Relaxed structures: I4/mmm TiAl3(112) on F-43m GaP(110)

3 cells of TiAl3(112) on 4 of GaP(110), with [1-10] along [001]; the film is strained by +1.4% and +0.7% in the plane and −0.1% along its normal. The learned potential PET-MAD placed the film on the substrate, for up to three pairs of terminations. DFT then relaxed up to 6 Å on each side of the interface, with the rest of the substrate held and the rest of the film rigid, and the same atoms of each slab alone.

The interface (54 Al, 40 Ga, 40 P and 18 Ti atoms), relaxed in r2SCAN+rVV10:
152
Lattice="0 5.4344 0 -15.3709 0 0 0 0 44.8" pbc="T T F"
P -11.534 1.202 6.865
P -7.692 1.202 6.865
P -3.849 1.202 6.865
P -0.006 1.202 6.865
Ga -13.455 2.338 7.465
Ga -9.613 2.338 7.465
Ga -5.77 2.338 7.465
Ga -1.927 2.338 7.465
Ga -11.529 0.001 8.915
Ga -7.686 0.001 8.915
Ga -3.843 0.001 8.915
Ga -0.001 0.001 8.915
P -13.452 4.078 9.001
P -9.609 4.078 9.001
P -5.766 4.078 9.001
P -1.924 4.078 9.001
P -11.529 1.336 10.892
P -7.686 1.336 10.892
P -3.843 1.336 10.892
P -0.001 1.336 10.892
Ga -13.448 2.704 10.929
Ga -9.606 2.704 10.929
Ga -5.763 2.704 10.929
Ga -1.92 2.704 10.929
Ga -11.528 0 12.828
Ga -7.685 0 12.828
Ga -3.843 0 12.828
Ga 0 0 12.828
P -13.45 4.076 12.828
P -9.607 4.076 12.828
P -5.764 4.076 12.828
P -1.921 4.076 12.828
P -11.528 1.359 14.749
P -7.685 1.359 14.749
P -3.843 1.359 14.749
P 0 1.359 14.749
Ga -13.45 2.717 14.749
Ga -9.607 2.717 14.749
Ga -5.764 2.717 14.749
Ga -1.921 2.717 14.749
Ga -11.528 0 16.671
Ga -7.685 0 16.671
Ga -3.843 0 16.671
Ga 0 0 16.671
P -13.45 4.076 16.671
P -9.607 4.076 16.671
P -5.764 4.076 16.671
P -1.921 4.076 16.671
P -11.528 1.359 18.592
P -7.685 1.359 18.592
P -3.843 1.359 18.592
P 0 1.359 18.592
Ga -13.45 2.717 18.592
Ga -9.607 2.717 18.592
Ga -5.764 2.717 18.592
Ga -1.921 2.717 18.592
Ga -3.848 0.005 20.505
P -13.442 4.068 20.509
P -5.782 4.083 20.518
P -1.944 4.078 20.505
Ga -11.529 5.428 20.514
Ga -7.709 5.431 20.525
Ga -0.011 5.385 20.455
P -9.615 4.047 20.558
P -0.042 1.402 22.274
P -3.828 1.394 22.392
Ga -13.493 2.704 22.426
Ga -5.777 2.66 22.387
P -11.569 1.321 22.459
P -7.701 1.309 22.491
Ga -9.649 2.654 22.49
Ga -1.921 2.774 22.461
Ga -3.814 0.106 24.322
Ga -0.014 0.315 24.254
P -5.6 3.962 24.337
P -13.627 4.072 24.327
P -1.893 4.14 24.384
Ga -7.622 5.298 24.376
Ga -11.626 5.415 24.391
P -9.548 3.833 24.539
Al -5.539 2.292 26.407
Al -0.331 1.987 26.472
Al -10.548 2.236 26.462
Ti -0.184 4.734 26.53
Al -2.921 0.865 26.632
Al -13.006 3.473 26.587
Al -2.8 3.593 26.577
Ti -5.439 5.002 26.555
Al -13.011 0.729 26.704
Al -7.944 0.918 26.693
Al -8.01 3.608 26.7
Ti -10.441 4.965 26.674
Al -1.336 0.805 28.846
Ti -14.158 2.158 28.785
Ti -9.062 2.221 28.822
Ti -3.939 2.241 28.76
Al -1.339 3.519 28.821
Al -11.576 0.857 28.878
Al -6.47 0.866 28.867
Al -11.585 3.57 28.886
Al -6.455 3.576 28.87
Al -14.18 4.863 28.861
Al -9.042 4.936 28.904
Al -3.941 4.957 28.854
Al -15.252 0.846 31.122
Al -10.128 0.846 31.122
Al -5.004 0.846 31.122
Al -12.695 2.2 31.119
Al -7.571 2.2 31.119
Al -2.448 2.2 31.119
Al -15.252 3.554 31.123
Al -10.128 3.554 31.123
Al -5.004 3.554 31.123
Ti -12.691 4.916 31.12
Ti -7.568 4.916 31.12
Ti -2.444 4.916 31.12
Al -13.792 0.837 33.401
Al -8.668 0.837 33.401
Al -3.545 0.837 33.401
Ti -11.232 2.199 33.399
Ti -6.108 2.199 33.399
Ti -0.984 2.199 33.399
Al -13.792 3.563 33.401
Al -8.668 3.563 33.401
Al -3.544 3.563 33.401
Al -11.235 4.917 33.397
Al -6.111 4.917 33.397
Al -0.988 4.917 33.397
Al -14.909 2.201 35.635
Al -9.786 2.201 35.635
Al -4.662 2.201 35.635
Al -12.327 0.847 35.675
Al -7.203 0.847 35.675
Al -2.08 0.847 35.675
Al -12.328 3.556 35.676
Al -7.204 3.556 35.676
Al -2.081 3.556 35.676
Ti -14.877 4.917 35.712
Ti -9.753 4.917 35.712
Ti -4.63 4.917 35.712
Al -10.817 0.88 37.938
Al -5.694 0.88 37.938
Al -0.57 0.88 37.938
Ti -13.454 2.199 37.884
Ti -8.33 2.199 37.884
Ti -3.206 2.199 37.884
Al -10.819 3.521 37.936
Al -5.696 3.521 37.936
Al -0.572 3.521 37.936
Al -13.238 4.917 37.992
Al -8.114 4.917 37.992
Al -2.991 4.917 37.992

The strained slab of I4/mmm TiAl3(112) alone (54 Al and 18 Ti atoms), relaxed in r2SCAN+rVV10:
72
Lattice="0 5.4344 0 -15.3709 0 0 0 0 25.6" pbc="T T F"
Al -10.719 2.161 7.026
Al -5.595 2.162 7.026
Al -0.472 2.161 7.026
Al -13.118 0.755 7.114
Al -7.995 0.755 7.114
Al -2.871 0.755 7.114
Al -13.118 3.567 7.114
Al -7.995 3.567 7.114
Al -2.872 3.567 7.114
Ti -10.513 4.878 7.189
Ti -5.389 4.879 7.189
Ti -0.266 4.878 7.189
Ti -14.209 2.161 9.322
Ti -9.086 2.161 9.322
Ti -3.962 2.161 9.322
Al -11.636 0.79 9.379
Al -6.512 0.79 9.379
Al -1.388 0.79 9.379
Al -11.635 3.531 9.379
Al -6.512 3.531 9.379
Al -1.388 3.531 9.379
Al -14.181 4.878 9.413
Al -9.057 4.878 9.413
Al -3.934 4.878 9.413
Al -15.291 0.806 11.657
Al -10.167 0.806 11.657
Al -5.044 0.806 11.657
Al -12.734 2.16 11.654
Al -7.611 2.16 11.654
Al -2.487 2.16 11.654
Al -15.291 3.515 11.658
Al -10.167 3.515 11.658
Al -5.044 3.515 11.658
Ti -12.731 4.877 11.656
Ti -7.607 4.877 11.656
Ti -2.484 4.877 11.656
Al -13.831 0.797 13.937
Al -8.708 0.797 13.937
Al -3.584 0.797 13.937
Ti -11.271 2.159 13.934
Ti -6.147 2.159 13.934
Ti -1.024 2.159 13.934
Al -13.831 3.524 13.936
Al -8.707 3.524 13.936
Al -3.584 3.524 13.936
Al -11.274 4.878 13.933
Al -6.151 4.878 13.933
Al -1.027 4.878 13.933
Al -12.366 0.807 16.21
Al -7.243 0.807 16.21
Al -2.119 0.807 16.21
Al -14.949 2.161 16.17
Al -9.825 2.161 16.17
Al -4.702 2.161 16.17
Al -12.367 3.516 16.211
Al -7.244 3.516 16.211
Al -2.12 3.516 16.211
Ti -14.916 4.878 16.247
Ti -9.793 4.878 16.247
Ti -4.669 4.878 16.247
Ti -13.493 2.16 18.419
Ti -8.369 2.16 18.419
Ti -3.246 2.16 18.419
Al -10.857 0.84 18.473
Al -5.733 0.84 18.473
Al -0.61 0.84 18.473
Al -10.859 3.481 18.471
Al -5.735 3.481 18.471
Al -0.612 3.481 18.471
Al -13.277 4.878 18.527
Al -8.154 4.878 18.527
Al -3.03 4.878 18.527
